Relaxed surfaces of YBi15O24 (Pm)

Miller indices refer to the conventional cell with roughly a = 7.9 Å, b = 7.8 Å, c = 11.4 Å, beta = 90.9°. A slab's termination, or an adsorbate's site, needn't be the most stable one. Unless it was free, the lattice is the bulk crystal's, which may come from another functional.

A (001) slab (15 Bi, 24 O and 1 Y atoms), relaxed in r2SCAN with the first 22 atoms held:
40
Lattice="7.6795 0 0 0 7.8557 0 0 0 26.6462" pbc="T T F"
Bi 1.815 5.721 6.547
Bi 5.864 5.721 6.547
O 3.84 5.878 6.946
O 1.644 4.034 7.666
O 6.035 4.034 7.666
O 1.56 6.884 8.169
O 6.12 6.884 8.169
O 0 1.757 8.26
Bi 0 3.581 9.047
Bi 3.84 3.607 9.164
Bi 3.84 7.42 9.175
Y 0 0.043 9.381
O 3.84 5.532 10.083
O 2.301 3.124 10.581
O 5.378 3.124 10.581
O 2.126 7.834 10.622
O 5.553 7.834 10.622
O 0 1.6 11.184
Bi 1.935 5.515 12.034
Bi 5.744 5.515 12.034
Bi 1.901 1.598 12.055
Bi 5.778 1.598 12.055
O 3.84 5.514 12.888
O 1.536 3.908 13.433
O 6.143 3.908 13.433
O 1.545 7.027 13.509
O 6.134 7.027 13.509
O 0 1.559 14.114
Bi 3.84 3.684 14.82
Bi 3.84 7.322 14.834
Bi 0 3.508 14.917
Bi 0 7.484 14.967
O 3.84 5.5 15.759
O 2.246 0.085 16.238
O 5.433 0.085 16.238
O 2.24 3.059 16.202
O 5.439 3.059 16.202
O 0 1.581 17.252
Bi 2.031 1.586 17.586
Bi 5.648 1.586 17.586

A (001) slab with OH added as an adsorbate (15 Bi, 1 H, 25 O and 1 Y atoms, net moment 1 μB), relaxed in r2SCAN with the first 22 atoms held:
42
Lattice="7.6795 0 0 0 7.8557 0 0 0 26.6462" pbc="T T F"
Bi 1.815 5.721 6.547
Bi 5.864 5.721 6.547
O 3.84 5.878 6.946
O 1.644 4.034 7.666
O 6.035 4.034 7.666
O 1.56 6.884 8.169
O 6.12 6.884 8.169
O 0 1.757 8.26
Bi 0 3.581 9.047
Bi 3.84 3.607 9.164
Bi 3.84 7.42 9.175
Y 0 0.043 9.381
O 3.84 5.532 10.083
O 2.301 3.124 10.581
O 5.378 3.124 10.581
O 2.126 7.834 10.622
O 5.553 7.834 10.622
O 0 1.6 11.184
Bi 1.935 5.515 12.034
Bi 5.744 5.515 12.034
Bi 1.901 1.598 12.055
Bi 5.778 1.598 12.055
O 3.842 5.53 12.906
O 1.509 3.883 13.403
O 6.149 7.081 13.422
O 1.505 7.045 13.456
O 6.01 3.986 13.61
O 7.668 1.589 13.957
Bi 3.87 7.548 14.737
Bi 7.658 7.566 14.923
Bi 0.036 3.42 14.993
Bi 4.178 3.936 15.043
O 5.521 0.686 15.842
O 4.142 5.831 15.84
O 2.213 0.174 16.045
O 5.896 3.591 16.229
O 0.477 2.272 16.759
O 3.598 2.662 17.155
Bi 5.571 1.841 17.562
Bi 2.139 1.291 17.775
H 4.218 7.219 17.861
O 4.125 0.183 18.369

A (001) slab with OH added as an adsorbate (15 Bi, 1 H, 25 O and 1 Y atoms, net moment 1 μB), relaxed in r2SCAN with the first 22 atoms held:
42
Lattice="7.6795 0 0 0 7.8557 0 0 0 26.6462" pbc="T T F"
Bi 1.815 5.721 6.547
Bi 5.864 5.721 6.547
O 3.84 5.878 6.946
O 1.644 4.034 7.666
O 6.035 4.034 7.666
O 1.56 6.884 8.169
O 6.12 6.884 8.169
O 0 1.757 8.26
Bi 0 3.581 9.047
Bi 3.84 3.607 9.164
Bi 3.84 7.42 9.175
Y 0 0.043 9.381
O 3.84 5.532 10.083
O 2.301 3.124 10.581
O 5.378 3.124 10.581
O 2.126 7.834 10.622
O 5.553 7.834 10.622
O 0 1.6 11.184
Bi 1.935 5.515 12.034
Bi 5.744 5.515 12.034
Bi 1.901 1.598 12.055
Bi 5.778 1.598 12.055
O 3.846 5.709 12.875
O 1.42 7.132 13.291
O 5.825 3.874 13.432
O 1.767 3.976 13.541
O 6.115 6.936 13.695
O 7.658 1.577 13.999
Bi 3.766 3.795 14.712
Bi 4.145 7.373 15.04
Bi 0.077 7.533 14.952
Bi 7.571 3.299 15.202
O 5.358 2.708 15.85
O 3.919 5.488 15.858
O 2.132 3.143 16.041
O 5.829 7.66 16.251
O 0 1.836 16.843
O 3.414 0.659 16.987
Bi 5.535 1.475 17.561
Bi 2.106 2.062 17.821
H 3.994 4.052 17.817
O 3.923 3.25 18.354

A (001) slab with OH added as an adsorbate (15 Bi, 1 H, 25 O and 1 Y atoms, net moment 1 μB), relaxed in r2SCAN with the first 22 atoms held:
42
Lattice="7.6795 0 0 0 7.8557 0 0 0 26.6462" pbc="T T F"
Bi 2.026 1.58 6.567
Bi 5.654 1.58 6.567
O 0 1.584 6.951
O 2.247 0.074 7.904
O 5.432 0.074 7.904
O 2.247 3.042 7.958
O 5.433 3.042 7.958
O 3.84 5.488 8.392
Bi 0 7.499 9.203
Bi 0 3.477 9.256
Bi 3.84 3.675 9.336
Bi 3.84 7.312 9.314
O 0 1.548 10.147
O 1.56 7.028 10.631
O 6.12 7.028 10.631
O 1.535 3.901 10.722
O 6.144 3.901 10.722
O 3.84 5.513 11.259
Bi 1.901 1.598 12.091
Bi 5.778 1.598 12.091
Bi 1.935 5.515 12.112
Bi 5.744 5.515 12.112
O 0 1.468 12.963
O 2.215 0.008 13.504
O 5.365 3.148 13.521
O 5.46 7.821 13.468
O 2.163 3.121 13.637
O 3.809 5.485 13.965
Y 0.054 7.77 14.777
Bi 3.867 7.341 14.94
Bi 3.814 3.664 15.027
Bi 0.196 3.451 15.21
O 1.648 6.528 15.8
O 6.1 6.801 15.859
O 7.648 1.603 15.97
O 2.007 3.644 16.277
O 4.289 4.877 16.764
O 7.447 4.541 17.241
Bi 1.761 5.444 17.546
Bi 5.958 5.944 17.708
H 0.311 0.071 17.881
O 0.232 7.069 18.324

A (001) slab (15 Bi, 24 O and 1 Y atoms), relaxed in r2SCAN with the first 22 atoms held:
40
Lattice="7.6795 0 0 0 7.8557 0 0 0 26.6462" pbc="T T F"
Bi 1.815 5.721 6.547
Bi 5.864 5.721 6.547
O 3.84 5.878 6.946
O 1.644 4.034 7.666
O 6.035 4.034 7.666
O 1.56 6.884 8.169
O 6.12 6.884 8.169
O 0 1.757 8.26
Bi 0 3.581 9.047
Bi 3.84 3.607 9.164
Bi 3.84 7.42 9.175
Y 0 0.043 9.381
O 3.84 5.532 10.083
O 2.301 3.124 10.581
O 5.378 3.124 10.581
O 2.126 7.834 10.622
O 5.553 7.834 10.622
O 0 1.6 11.184
Bi 1.935 5.515 12.034
Bi 5.744 5.515 12.034
Bi 1.901 1.598 12.055
Bi 5.778 1.598 12.055
O 3.85 5.473 12.914
O 1.47 3.799 13.237
O 6.128 7.149 13.365
O 1.519 6.913 13.622
O 6.087 4.073 13.678
O 7.661 1.587 14.077
Bi 3.679 7.385 14.85
Bi 4.136 3.773 14.905
Bi 0.113 3.496 14.968
Bi 7.54 7.526 14.961
O 3.928 5.586 15.813
O 5.395 0.415 16.07
O 5.804 3.427 16.197
O 2.093 7.781 16.26
O 0.185 1.952 17.033
O 3.4 2.503 16.981
Bi 5.567 1.861 17.508
Bi 1.961 1.252 17.808

A (001) slab (15 Bi, 24 O and 1 Y atoms), relaxed in HSE06+D4 with the first 22 atoms held:
40
Lattice="7.6795 0 0 0 7.8557 0 0 0 26.6462" pbc="T T F"
Bi 1.815 5.721 6.547
Bi 5.864 5.721 6.547
O 3.84 5.878 6.946
O 1.644 4.034 7.666
O 6.035 4.034 7.666
O 1.56 6.884 8.169
O 6.12 6.884 8.169
O 0 1.757 8.26
Bi 0 3.581 9.047
Bi 3.84 3.607 9.164
Bi 3.84 7.42 9.175
Y 0 0.043 9.381
O 3.84 5.532 10.083
O 2.301 3.124 10.581
O 5.378 3.124 10.581
O 2.126 7.834 10.622
O 5.553 7.834 10.622
O 0 1.6 11.184
Bi 1.935 5.515 12.034
Bi 5.744 5.515 12.034
Bi 1.901 1.598 12.055
Bi 5.778 1.598 12.055
O 3.85 5.473 12.889
O 1.485 3.809 13.235
O 6.127 7.129 13.362
O 6.078 4.06 13.634
O 1.497 6.922 13.581
O 7.654 1.592 14.045
Bi 3.698 7.402 14.817
Bi 0.098 3.493 14.921
Bi 4.132 3.802 14.855
Bi 7.552 7.534 14.909
O 3.951 5.606 15.756
O 5.376 0.419 16.018
O 5.794 3.424 16.128
O 2.114 7.804 16.2
O 3.394 2.51 16.923
O 0.179 1.959 16.968
Bi 5.548 1.873 17.43
Bi 1.949 1.272 17.731

A (001) slab with OH added as an adsorbate (15 Bi, 1 H, 25 O and 1 Y atoms, net moment 1 μB), relaxed in HSE06+D4 with the first 22 atoms held:
42
Lattice="7.6795 0 0 0 7.8557 0 0 0 26.6462" pbc="T T F"
Bi 1.815 5.721 6.547
Bi 5.864 5.721 6.547
O 3.84 5.878 6.946
O 1.644 4.034 7.666
O 6.035 4.034 7.666
O 1.56 6.884 8.169
O 6.12 6.884 8.169
O 0 1.757 8.26
Bi 0 3.581 9.047
Bi 3.84 3.607 9.164
Bi 3.84 7.42 9.175
Y 0 0.043 9.381
O 3.84 5.532 10.083
O 2.301 3.124 10.581
O 5.378 3.124 10.581
O 2.126 7.834 10.622
O 5.553 7.834 10.622
O 0 1.6 11.184
Bi 1.935 5.515 12.034
Bi 5.744 5.515 12.034
Bi 1.901 1.598 12.055
Bi 5.778 1.598 12.055
O 3.841 5.53 12.882
O 1.513 3.909 13.419
O 1.479 7.056 13.411
O 6.156 7.068 13.411
O 6.004 3.99 13.578
O 7.655 1.602 13.92
Bi 3.895 7.557 14.693
Bi 0.033 3.421 14.947
Bi 7.668 7.582 14.868
Bi 4.195 3.96 14.993
O 5.508 0.702 15.778
O 4.177 5.846 15.779
O 2.244 0.186 15.977
O 5.905 3.588 16.169
O 0.509 2.285 16.667
O 3.608 2.661 17.099
Bi 5.557 1.847 17.49
Bi 2.149 1.299 17.692
H 4.223 7.226 17.832
O 4.124 0.205 18.307

A (001) slab with H added as an adsorbate (15 Bi, 1 H, 24 O and 1 Y atoms, net moment 0.1 μB), relaxed in r2SCAN with the first 22 atoms held:
41
Lattice="7.6795 0 0 0 7.8557 0 0 0 26.6462" pbc="T T F"
Bi 2.026 1.58 6.567
Bi 5.654 1.58 6.567
O 0 1.584 6.951
O 2.247 0.074 7.904
O 5.432 0.074 7.904
O 2.247 3.042 7.958
O 5.433 3.042 7.958
O 3.84 5.488 8.392
Bi 0 7.499 9.203
Bi 0 3.477 9.256
Bi 3.84 3.675 9.336
Bi 3.84 7.312 9.314
O 0 1.548 10.147
O 1.56 7.028 10.631
O 6.12 7.028 10.631
O 1.535 3.901 10.722
O 6.144 3.901 10.722
O 3.84 5.513 11.259
Bi 1.901 1.598 12.091
Bi 5.778 1.598 12.091
Bi 1.935 5.515 12.112
Bi 5.744 5.515 12.112
O 7.676 1.65 13.013
O 2.118 7.805 13.496
O 5.548 7.801 13.49
O 2.323 3.088 13.59
O 5.436 3.048 13.668
O 3.859 5.462 14.113
Y 7.677 7.794 14.647
Bi 7.654 3.662 14.826
Bi 3.845 7.341 15.023
Bi 3.849 3.567 15.051
O 0.082 1.768 15.833
O 1.48 6.849 15.937
O 6.126 6.957 15.963
O 6.095 4.05 16.276
O 1.522 3.936 16.38
H 0.624 2.01 16.596
O 3.821 5.788 17.068
Bi 1.729 5.622 17.548
Bi 5.919 5.675 17.532

A (001) slab with H added as an adsorbate (15 Bi, 1 H, 24 O and 1 Y atoms, net moment 0.3 μB), relaxed in r2SCAN with the first 22 atoms held:
41
Lattice="7.6795 0 0 0 7.8557 0 0 0 26.6462" pbc="T T F"
Bi 1.815 5.721 6.547
Bi 5.864 5.721 6.547
O 3.84 5.878 6.946
O 1.644 4.034 7.666
O 6.035 4.034 7.666
O 1.56 6.884 8.169
O 6.12 6.884 8.169
O 0 1.757 8.26
Bi 0 3.581 9.047
Bi 3.84 3.607 9.164
Bi 3.84 7.42 9.175
Y 0 0.043 9.381
O 3.84 5.532 10.083
O 2.301 3.124 10.581
O 5.378 3.124 10.581
O 2.126 7.834 10.622
O 5.553 7.834 10.622
O 0 1.6 11.184
Bi 1.935 5.515 12.034
Bi 5.744 5.515 12.034
Bi 1.901 1.598 12.055
Bi 5.778 1.598 12.055
O 3.84 5.519 12.917
O 1.551 3.916 13.461
O 6.133 3.917 13.458
O 1.55 7.045 13.507
O 6.124 7.041 13.511
O 0.001 1.565 14.124
Bi 3.839 3.49 14.665
Bi 3.835 7.499 14.677
Bi 0.001 3.497 14.951
Bi 7.675 7.502 14.987
O 3.824 5.493 15.572
O 2.294 3.069 16.146
O 2.301 0.05 16.187
O 5.389 0.063 16.167
O 5.383 3.075 16.15
H 3.766 5.486 16.536
O 0.001 1.585 17.221
Bi 5.586 1.576 17.547
Bi 2.094 1.577 17.551

A (001) slab with H added as an adsorbate (15 Bi, 1 H, 24 O and 1 Y atoms, net moment 0.1 μB), relaxed in r2SCAN with the first 22 atoms held:
41
Lattice="7.6795 0 0 0 7.8557 0 0 0 26.6462" pbc="T T F"
Bi 1.815 5.721 6.547
Bi 5.864 5.721 6.547
O 3.84 5.878 6.946
O 1.644 4.034 7.666
O 6.035 4.034 7.666
O 1.56 6.884 8.169
O 6.12 6.884 8.169
O 0 1.757 8.26
Bi 0 3.581 9.047
Bi 3.84 3.607 9.164
Bi 3.84 7.42 9.175
Y 0 0.043 9.381
O 3.84 5.532 10.083
O 2.301 3.124 10.581
O 5.378 3.124 10.581
O 2.126 7.834 10.622
O 5.553 7.834 10.622
O 0 1.6 11.184
Bi 1.935 5.515 12.034
Bi 5.744 5.515 12.034
Bi 1.901 1.598 12.055
Bi 5.778 1.598 12.055
O 3.848 5.434 12.917
O 1.427 3.918 13.416
O 6.143 7.05 13.492
O 1.544 7.055 13.496
O 6.029 4.005 13.625
O 7.629 1.585 14.138
Bi 3.978 3.734 14.716
Bi 3.873 7.36 14.801
Bi 7.648 3.507 14.981
Bi 0.007 7.507 14.967
O 3.777 5.512 15.753
O 2.285 0.346 16.087
O 5.448 0.113 16.186
O 5.5 3.115 16.156
O 2.41 3.262 16.609
H 2.651 4.086 17.059
O 0.044 1.609 17.448
Bi 5.594 1.619 17.58
Bi 2.113 1.456 17.777

A (001) slab (15 Bi, 24 O and 1 Y atoms), relaxed in HSE06+D4 with the first 22 atoms held:
40
Lattice="7.6795 0 0 0 7.8557 0 0 0 26.6462" pbc="T T F"
Bi 2.026 1.58 6.567
Bi 5.654 1.58 6.567
O 0 1.584 6.951
O 2.247 0.074 7.904
O 5.432 0.074 7.904
O 2.247 3.042 7.958
O 5.433 3.042 7.958
O 3.84 5.488 8.392
Bi 0 7.499 9.203
Bi 0 3.477 9.256
Bi 3.84 3.675 9.336
Bi 3.84 7.312 9.314
O 0 1.548 10.147
O 1.56 7.028 10.631
O 6.12 7.028 10.631
O 1.535 3.901 10.722
O 6.144 3.901 10.722
O 3.84 5.513 11.259
Bi 1.901 1.598 12.091
Bi 5.778 1.598 12.091
Bi 1.935 5.515 12.112
Bi 5.744 5.515 12.112
O 0 1.535 12.929
O 2.31 3.101 13.544
O 5.37 3.101 13.544
O 2.189 7.831 13.468
O 5.491 7.831 13.468
O 3.84 5.49 14.108
Y 0 0.03 14.734
Bi 3.84 7.405 14.92
Bi 3.84 3.566 14.955
Bi 0 3.563 15.054
O 0 1.746 15.829
O 1.553 6.875 15.915
O 6.126 6.875 15.915
O 1.64 4.036 16.405
O 6.04 4.036 16.405
O 3.84 5.863 17.193
Bi 1.817 5.711 17.521
Bi 5.862 5.711 17.521

A (001) slab with H added as an adsorbate (15 Bi, 1 H, 24 O and 1 Y atoms, net moment 1 μB), relaxed in HSE06+D4 with the first 22 atoms held:
41
Lattice="7.6795 0 0 0 7.8557 0 0 0 26.6462" pbc="T T F"
Bi 2.026 1.58 6.567
Bi 5.654 1.58 6.567
O 0 1.584 6.951
O 2.247 0.074 7.904
O 5.432 0.074 7.904
O 2.247 3.042 7.958
O 5.433 3.042 7.958
O 3.84 5.488 8.392
Bi 0 7.499 9.203
Bi 0 3.477 9.256
Bi 3.84 3.675 9.336
Bi 3.84 7.312 9.314
O 0 1.548 10.147
O 1.56 7.028 10.631
O 6.12 7.028 10.631
O 1.535 3.901 10.722
O 6.144 3.901 10.722
O 3.84 5.513 11.259
Bi 1.901 1.598 12.091
Bi 5.778 1.598 12.091
Bi 1.935 5.515 12.112
Bi 5.744 5.515 12.112
O 7.676 1.597 12.985
O 2.155 7.833 13.489
O 5.513 7.829 13.483
O 2.316 3.093 13.562
O 5.408 3.06 13.608
O 3.843 5.476 14.105
Y 0.001 7.781 14.628
Bi 7.667 3.661 14.791
Bi 3.85 3.575 14.991
Bi 3.849 7.365 14.957
O 0.079 1.769 15.791
O 1.489 6.872 15.914
O 6.131 6.946 15.921
O 6.107 4.063 16.208
O 1.507 3.968 16.316
H 0.593 1.99 16.573
O 3.82 5.737 17.074
Bi 1.743 5.63 17.489
Bi 5.903 5.663 17.466

A (001) slab with H added as an adsorbate (15 Bi, 1 H, 24 O and 1 Y atoms), relaxed in HSE06+D4 with the first 22 atoms held:
41
Lattice="7.6795 0 0 0 7.8557 0 0 0 26.6462" pbc="T T F"
Bi 2.026 1.58 6.567
Bi 5.654 1.58 6.567
O 0 1.584 6.951
O 2.247 0.074 7.904
O 5.432 0.074 7.904
O 2.247 3.042 7.958
O 5.433 3.042 7.958
O 3.84 5.488 8.392
Bi 0 7.499 9.203
Bi 0 3.477 9.256
Bi 3.84 3.675 9.336
Bi 3.84 7.312 9.314
O 0 1.548 10.147
O 1.56 7.028 10.631
O 6.12 7.028 10.631
O 1.535 3.901 10.722
O 6.144 3.901 10.722
O 3.84 5.513 11.259
Bi 1.901 1.598 12.091
Bi 5.778 1.598 12.091
Bi 1.935 5.515 12.112
Bi 5.744 5.515 12.112
O 7.676 1.725 12.966
O 2.023 7.784 13.406
O 5.638 7.779 13.412
O 5.408 3.022 13.646
O 2.342 3.061 13.581
O 3.868 5.454 14.072
Y 0.004 -0.001 14.592
Bi 7.663 3.709 14.786
Bi 3.854 3.568 15.01
Bi 3.875 7.275 15.074
O 0.086 1.832 15.768
O 1.491 6.921 15.872
O 6.109 7.009 15.891
O 6.106 4.103 16.193
O 1.517 4.005 16.289
H 0.63 2.061 16.529
O 3.825 5.909 16.962
Bi 1.691 5.681 17.476
Bi 5.967 5.713 17.467

A (112) slab (45 Bi, 72 O and 3 Y atoms), relaxed in r2SCAN+rVV10 with the first 40 atoms held:
120
Lattice="10.8796 0 0 -0.3489 15.6693 0 0 0 25.863" pbc="T T F"
O 9.143 4.311 11.525
O 3.512 12.12 11.519
O 1.031 3.542 11.573
O 6.306 11.362 11.573
Bi 2.371 1.948 11.845
Bi 2.348 5.847 11.929
O 1.461 7.844 11.913
Bi 7.677 9.813 11.931
Bi 7.961 1.917 12.022
Bi 7.801 5.926 12.035
O 5.831 7.941 11.979
Bi 2.236 9.891 12.008
Bi 7.735 13.63 12.016
O 6.766 15.608 11.98
O 0.555 0.166 12.056
Bi 2.234 13.733 12.105
O 3.828 3.688 12.233
O 6.478 4.341 12.372
O 9.007 11.48 12.416
O 0.879 12.158 12.376
O 1.016 5.517 13.504
O 3.656 6.383 13.557
O 6.378 13.296 13.582
O 8.934 14.294 13.617
O 5.948 2.021 13.842
O 0.347 9.852 13.815
Bi 4.887 15.645 13.847
Bi 10.57 3.942 13.856
Bi 10.509 7.806 13.854
O 1.452 1.985 13.956
Bi 5.15 4.026 13.958
Bi 5.078 7.955 14.014
O 6.875 9.953 13.962
Bi 5.056 11.71 13.959
Bi 10.485 11.849 14.011
Y 0 0.049 14.2
O 9.137 5.549 14.236
O 6.424 6.354 14.287
O 3.622 13.354 14.261
O 0.947 14.054 14.344
Bi 6.646 13.763 7.831
O 0.298 14.992 7.836
Bi 1.448 6.039 7.906
O 5.947 7.568 7.859
Bi 6.926 5.731 8.009
Bi 1.863 13.739 8.033
Bi 7.604 9.355 8.122
O 5.998 0.6 8.247
Bi 2.529 1.964 8.172
O 0.711 11.552 8.21
O 5.195 4.616 8.32
O 0.324 8.337 8.253
Bi 1.981 9.616 8.465
Bi 7.899 1.427 8.577
O 7.083 11.908 8.632
O 2.981 15.531 8.633
O 1.771 4.04 8.673
O 2.799 7.32 8.76
O 8.501 7.507 8.762
O 8.047 15.034 8.767
O 5.283 13.767 9.448
O 0.167 5.913 9.605
O 9.091 10 9.625
O 1.086 1.542 9.662
O 6.239 9.422 9.708
O 3.822 2.263 9.771
Bi 10.638 3.71 9.9
Bi 4.88 7.697 9.883
Bi 5.043 11.501 9.898
Bi 10.398 11.733 9.939
Bi 4.942 0.124 9.962
Bi 10.147 7.942 10.012
Bi 10.437 15.407 10.005
O 6.755 5.682 10.138
O 1.324 13.675 10.092
O 3.504 9.48 10.233
O 9.255 1.485 10.335
O 6.738 2.263 10.327
Y 5.239 3.891 10.336
O 0.889 10.104 10.4
O 6.185 15.45 15.509
O 3.885 0.311 15.562
O 0.844 7.665 15.569
O 9.094 8.257 15.559
Bi 7.918 2.276 15.832
O 9.559 0.792 15.949
O 0.806 4.324 15.916
Bi 7.784 5.994 15.916
O 6.063 11.858 15.871
Bi 7.547 13.647 15.874
Bi 2.299 13.921 15.904
Bi 2.402 2.101 16.019
O 6.466 4.152 16.149
Bi 2.501 6.106 16.133
Bi 7.492 9.715 16.063
Bi 2.3 10.128 16.172
O 0.943 11.959 16.174
O 1.322 0.21 16.353
O 8.86 11.38 16.648
O 6.35 7.643 16.67
O 3.464 8.228 16.778
O 9.048 3.694 16.94
O 9.903 13.947 17.15
Bi 5.483 0.225 17.402
Bi 10.672 7.896 17.412
O 3.343 11.5 17.358
O 4.37 2.302 17.461
O 7.101 1.554 17.607
O 4.118 5.429 17.568
Bi 10.571 0.356 17.707
O 0.854 9.663 17.651
O 6.349 13.865 17.742
O 0.968 2.296 17.822
Bi -0.004 4.149 17.848
O 1.222 6.371 17.847
Bi 10.467 12.015 17.765
Y 5.302 11.883 17.884
Bi 5.468 3.935 18.027
Bi 4.985 7.946 18.187
O 5.848 9.892 18.277

A (112) slab (75 Bi, 120 O and 5 Y atoms), relaxed in r2SCAN+rVV10 with the first 80 atoms held:
200
Lattice="10.8796 0 0 -0.3489 15.6693 0 0 0 33.6011" pbc="T T F"
O 1.016 5.517 13.504
O 3.656 6.383 13.557
O 6.378 13.296 13.582
O 8.934 14.294 13.617
O 5.948 2.021 13.842
O 0.347 9.852 13.815
Bi 4.887 15.645 13.847
Bi 10.57 3.942 13.856
Bi 10.509 7.806 13.854
O 1.452 1.985 13.956
Bi 5.15 4.026 13.958
Bi 5.078 7.955 14.014
O 6.875 9.953 13.962
Bi 5.056 11.71 13.959
Bi 10.485 11.849 14.011
Y 0 0.049 14.2
O 9.137 5.549 14.236
O 6.424 6.354 14.287
O 3.622 13.354 14.261
O 0.947 14.054 14.344
O 3.808 0.488 15.394
O 0.972 7.54 15.442
O 9.058 8.298 15.388
O 6.228 15.389 15.442
Bi 7.567 13.795 15.714
Bi 7.893 2.024 15.798
O 7.006 4.022 15.782
O 0.497 4.119 15.848
Bi 2.343 5.99 15.8
O 1.432 11.786 15.849
Bi 2.467 2.103 15.904
Bi 7.781 6.069 15.877
Bi 2.401 9.807 15.885
O 5.751 12.013 15.925
Bi 2.278 13.764 15.892
Bi 7.779 9.91 15.974
O 9.025 15.534 16.102
O 1.143 0.519 16.241
O 6.425 8.335 16.245
O 3.673 7.658 16.285
O 6.561 1.695 17.373
O 9.201 2.56 17.426
O 1.044 9.474 17.451
O 3.6 10.471 17.486
Bi 5.236 0.12 17.725
Bi 5.175 3.983 17.723
O 5.893 6.029 17.684
Bi 10.432 11.822 17.716
O 0.265 13.868 17.711
Bi 10.696 0.203 17.827
O 1.541 6.13 17.831
Bi 10.601 7.887 17.828
O 6.649 13.832 17.825
Bi 10.624 4.133 17.883
Bi 5.151 8.027 17.88
O 3.803 1.726 18.105
O 9.167 9.532 18.13
Y 5.196 11.896 18.069
O 1.09 2.531 18.156
O 6.493 10.232 18.213
O 6.518 3.717 19.311
O 3.724 4.475 19.257
O 0.893 11.566 19.311
O 9.005 12.335 19.263
Bi 2.233 9.972 19.583
O 1.672 0.199 19.651
O 6.042 0.297 19.717
Bi 2.447 2.247 19.746
Bi 7.888 2.168 19.669
O 6.978 7.963 19.718
Bi 2.21 13.871 19.667
Bi 7.947 5.985 19.754
Bi 2.445 6.088 19.843
O 0.417 8.191 19.794
Bi 7.823 9.942 19.761
Bi 7.664 13.95 19.773
O 3.69 11.712 19.971
O 1.09 4.513 20.114
O 6.34 12.365 20.11
O 9.218 3.835 20.154
Bi 7.15 13.801 7.84
O 5.849 7.712 7.855
O 0.527 15.01 7.865
Bi 6.654 5.828 8.039
O 0.267 8.357 8.005
Bi 2.43 5.722 8.071
Bi 7.65 9.238 8.05
O 0.595 11.505 8.144
Bi 1.929 13.554 8.101
Bi 2.617 1.602 8.186
O 6.287 0.48 8.256
O 8.515 15.323 8.32
Bi 1.867 9.609 8.458
O 8.295 12.203 8.502
Bi 8.022 1.606 8.55
O 8.428 7.293 8.576
O 3.256 15.246 8.606
O 4.513 5.151 8.651
O 1.986 3.735 8.809
O 2.747 7.511 9.182
O 0.556 5.796 9.43
O 4.063 2.03 9.634
O 9.118 9.749 9.564
O 5.989 13.727 9.606
O 1.182 1.352 9.712
O 6.354 9.571 9.661
Bi 10.053 11.663 9.701
Bi -0.067 3.755 9.815
Bi 10.276 7.699 9.752
Bi 10.438 15.296 9.907
Bi 5.19 0.025 9.966
Bi 4.867 7.92 10.021
Bi 4.998 11.576 10.005
O 6.736 5.455 10.083
O 1.345 13.636 10.116
O 9.246 1.409 10.315
O 6.736 2.274 10.322
Y 5.108 3.819 10.417
O 3.71 9.724 10.385
O 0.891 9.881 10.357
O 9.374 4.467 11.487
O 3.752 12.355 11.539
O 0.974 3.465 11.619
O 6.296 11.396 11.633
Bi 2.166 1.764 11.884
Bi 2.358 5.894 11.945
Bi 7.946 1.918 12.012
Bi 7.87 5.828 11.98
Bi 7.619 9.784 11.955
Bi 7.76 13.607 12.013
O 0.576 0.235 12.073
O 5.89 8.107 12.056
Bi 2.117 9.903 12.065
Bi 2.243 13.707 12.122
O 6.762 15.666 12.103
O 3.855 3.741 12.227
O 1.516 7.85 12.207
O 6.557 4.232 12.406
O 0.984 12.063 12.437
O 8.95 11.551 12.477
O 0.854 13.702 21.241
O 3.689 14.293 21.199
O 6.552 5.667 21.317
O 9.242 6.596 21.335
O 5.658 10.042 21.535
Bi 10.761 0.273 21.612
O 0.553 2.275 21.582
Bi 5.283 4.024 21.556
Bi 5.193 7.99 21.596
Bi 5.367 0.21 21.711
Bi 10.626 4.315 21.73
Bi 4.907 12.104 21.651
Bi 10.572 12.052 21.716
O 7.178 2.041 21.763
O 1.372 9.929 21.781
Y -0.034 8.035 21.903
O 1.375 6.426 22.021
O 8.98 13.48 22.012
O 6.461 14.378 21.957
O 3.882 5.481 22.169
O 6.525 7.894 23.247
O 1.094 0.1 23.338
O 9.377 0.596 23.369
O 3.83 8.254 23.37
O 6.26 4.025 23.545
Bi 7.785 10.324 23.497
Bi 7.802 5.904 23.638
O 9.516 8.95 23.554
Bi 2.588 6.219 23.706
O 0.815 12.405 23.671
Bi 7.701 13.982 23.668
Bi 7.686 2.018 23.845
Bi 2.327 10.025 23.784
O 1.117 4.387 23.904
O 6.338 12.215 23.916
Bi 2.397 14.21 23.945
Bi 2.482 2.521 23.958
O 1.197 8.161 24.133
O 9.039 3.794 24.334
O 6.074 15.659 24.291
O 9.012 11.789 24.496
O 3.592 0.648 24.705
O 9.956 6.347 24.773
Bi 5.46 8.283 25.143
Bi 10.848 0.294 25.162
O 3.487 3.88 25.191
O 4.351 10.291 25.218
O 7.118 9.6 25.336
O 0.95 2.12 25.375
O 6.605 6.117 25.435
Bi 10.374 8.43 25.368
O 3.915 13.39 25.37
Bi 10.63 4.435 25.471
O 0.821 10.312 25.525
Y 5.502 4.185 25.555
Bi -0.106 12.186 25.564
O 1.055 14.395 25.586
Bi 5.362 11.979 25.786
Bi 5.226 0.296 25.953
O 6.079 2.225 26.056
